Relaxed surfaces of ZrYBiPbO6 (P-1)

Miller indices refer to the conventional cell with roughly a = 5.4 Å, b = 10.5 Å, c = 5.4 Å, alpha = 88.5°, beta = 89.7°, gamma = 90.5°. A slab's termination, or an adsorbate's site, needn't be the most stable one. Unless it was free, the lattice is the bulk crystal's, which may come from another functional.

A (010) slab (2 Bi, 12 O, 2 Pb, 2 Y and 2 Zr atoms), relaxed in r2SCAN+rVV10:
20
Lattice="5.3651 0 0 -0.0407 5.404 0 0 0 23.0583" pbc="T T F"
Pb 3.616 2.728 7.629
Bi 1.102 0.054 7.869
O 0.14 3.608 8.347
O 2.7 4.396 8.801
O 5.011 0.969 9.106
O 2.36 1.533 9.076
Y 0.798 2.693 10.297
Zr 3.465 0.243 10.459
O 4.753 4.224 11.316
O 2.046 4.275 11.402
O 2.156 1.392 11.656
O 4.813 1.442 11.742
Zr 0.777 0.019 12.599
Y 3.404 2.974 12.761
O 1.842 4.133 13.982
O 4.555 4.697 13.952
O 1.501 1.27 14.258
O 4.061 2.059 14.711
Bi 3.141 0.208 15.19
Pb 0.586 2.939 15.429
